Relaxed structures: KCuFCl2

In KCuFCl2, one Cl atom in 12 was replaced by Se or Br. All runs used one cell of 30 atoms, in which the atoms and the lattice relaxed.

KCuFCl2 (I4/mcm), relaxed in HSEsol:
{"group": "I4/mcm", "cell": {"a": 7.189, "c": 7.655}, "sites": [["Cl", "8h", 0.2174, 0.2826, 0.5], ["Cu", "4d", 0, 0.5, 0], ["F", "4b", 0, 0.5, 0.25], ["K", "4a", 0, 0, 0.25]]}

KCuFCl2 (I4/mcm), relaxed in HSE06:
{"group": "I4/mcm", "cell": {"a": 7.397, "c": 7.74}, "sites": [["Cl", "8h", 0.2129, 0.2871, 0], ["Cu", "4d", 0, 0.5, 0], ["F", "4b", 0, 0.5, 0.25], ["K", "4a", 0, 0, 0.25]]}

Se substituting for Cl in KCuFCl2 (I4/mcm), 1 in 12, relaxed in r2SCAN:
{"group": "Fmm2", "cell": {"a": 10.23, "b": 23.614, "c": 9.874}, "sites": [["Cl", "4a", 0, 0, 0.2372], ["Cl", "8c", 0, 0.166, 0.7284], ["Cl", "8c", 0, 0.1698, 0.2705], ["Cl", "8d", 0.2211, 0, 0.504], ["Cl", "16e", 0.22, 0.167, 0.9992], ["Cu", "4a", 0, 0, 0.0003], ["Cu", "4a", 0, 0, 0.5087], ["Cu", "8c", 0, 0.1668, 0.9973], ["Cu", "8c", 0, 0.1676, 0.4994], ["F", "8c", 0, 0.0797, 0.9989], ["F", "8c", 0, 0.0882, 0.4945], ["F", "8c", 0, 0.2475, 0.5019], ["K", "8b", 0.25, 0.25, 0.2481], ["K", "16e", 0.2372, 0.0845, 0.2521], ["Se", "4a", 0, 0, 0.7628]]}

Se substituting for Cl in KCuFCl2 (I4/mcm), 1 in 12, relaxed in PBEsol (doubtful: it relaxed to a cell whose proportions differ from the given one's by over 8%):
{"group": "Fmm2", "cell": {"a": 9.758, "b": 25.467, "c": 9.409}, "sites": [["Cl", "4a", 0, 0, 0.2564], ["Cl", "8c", 0, 0.1648, 0.7488], ["Cl", "8c", 0, 0.1711, 0.2433], ["Cl", "8d", 0.2261, 0, 0.5133], ["Cl", "16e", 0.2289, 0.1675, 0.9979], ["Cu", "4a", 0, 0, 0.0038], ["Cu", "4a", 0, 0, 0.5023], ["Cu", "8c", 0, 0.1679, 0.4957], ["Cu", "8c", 0, 0.1684, 0.9959], ["F", "8c", 0, 0.0725, 0.0067], ["F", "8c", 0, 0.0959, 0.4838], ["F", "8c", 0, 0.2402, 0.5009], ["K", "8b", 0.25, 0.25, 0.2463], ["K", "16e", 0.2324, 0.0855, 0.2559], ["Se", "4a", 0, 0, 0.7522]]}

Br substituting for Cl in KCuFCl2 (I4/mcm), 1 in 12, relaxed in r2SCAN:
{"group": "Fmm2", "cell": {"a": 10.195, "b": 23.298, "c": 10.154}, "sites": [["Br", "4a", 0, 0, 0.7739], ["Cl", "4a", 0, 0, 0.2299], ["Cl", "8c", 0, 0.1657, 0.721], ["Cl", "8c", 0, 0.1687, 0.2778], ["Cl", "8d", 0.2218, 0, 0.4994], ["Cl", "16e", 0.2204, 0.1669, 0.9984], ["Cu", "4a", 0, 0, 0.0081], ["Cu", "4a", 0, 0, 0.4977], ["Cu", "8c", 0, 0.1667, 0.0009], ["Cu", "8c", 0, 0.1669, 0.4996], ["F", "8c", 0, 0.0827, 0.0083], ["F", "8c", 0, 0.0843, 0.4954], ["F", "8c", 0, 0.2496, 0.5016], ["K", "8b", 0.25, 0.25, 0.2477], ["K", "16e", 0.2423, 0.0847, 0.2484]]}

Br substituting for Cl in KCuFCl2 (I4/mcm), 1 in 12, relaxed in PBEsol:
{"group": "Fmm2", "cell": {"a": 9.945, "b": 23.588, "c": 9.843}, "sites": [["Br", "4a", 0, 0, 0.7658], ["Cl", "4a", 0, 0, 0.2378], ["Cl", "8c", 0, 0.1657, 0.7286], ["Cl", "8c", 0, 0.1689, 0.2705], ["Cl", "8d", 0.2274, 0, 0.4996], ["Cl", "16e", 0.2252, 0.1669, 0.9986], ["Cu", "4a", 0, 0, 0.0081], ["Cu", "4a", 0, 0, 0.497], ["Cu", "8c", 0, 0.1667, 0.0002], ["Cu", "8c", 0, 0.167, 0.4996], ["F", "8c", 0, 0.0818, 0.008], ["F", "8c", 0, 0.0855, 0.4946], ["F", "8c", 0, 0.2487, 0.5017], ["K", "8b", 0.25, 0.25, 0.2478], ["K", "16e", 0.2417, 0.0847, 0.2488]]}

Br substituting for Cl in KCuFCl2 (I4/mcm), 1 in 12, relaxed in HSEsol:
{"group": "Fmm2", "cell": {"a": 10.266, "b": 23.017, "c": 10.158}, "sites": [["Br", "4a", 0, 0, 0.7787], ["Cl", "4a", 0, 0, 0.2264], ["Cl", "8c", 0, 0.166, 0.7167], ["Cl", "8c", 0, 0.1687, 0.2815], ["Cl", "8d", 0.2159, 0, 0.4997], ["Cl", "16e", 0.2154, 0.1668, 0.9984], ["Cu", "4a", 0, 0, 0.0084], ["Cu", "4a", 0, 0, 0.4974], ["Cu", "8c", 0, 0.1667, 0.0008], ["Cu", "8c", 0, 0.167, 0.4993], ["F", "8c", 0, 0.0816, 0.0078], ["F", "8c", 0, 0.0855, 0.4958], ["F", "8c", 0, 0.2486, 0.5012], ["K", "8b", 0.25, 0.25, 0.2477], ["K", "16e", 0.2426, 0.0846, 0.2486]]}

Br substituting for Cl in KCuFCl2 (I4/mcm), 1 in 12, relaxed in HSE06:
{"group": "Fmm2", "cell": {"a": 10.557, "b": 23.261, "c": 10.477}, "sites": [["Br", "4a", 0, 0, 0.7836], ["Cl", "4a", 0, 0, 0.2211], ["Cl", "8c", 0, 0.1661, 0.7116], ["Cl", "8c", 0, 0.1684, 0.2865], ["Cl", "8d", 0.2115, 0, 0.4996], ["Cl", "16e", 0.211, 0.1667, 0.9985], ["Cu", "4a", 0, 0, 0.0082], ["Cu", "4a", 0, 0, 0.4979], ["Cu", "8c", 0, 0.1667, 0.0009], ["Cu", "8c", 0, 0.1669, 0.4993], ["F", "8c", 0, 0.0818, 0.0078], ["F", "8c", 0, 0.085, 0.4963], ["F", "8c", 0, 0.2488, 0.5009], ["K", "8b", 0.25, 0.25, 0.2479], ["K", "16e", 0.2427, 0.0844, 0.2485]]}
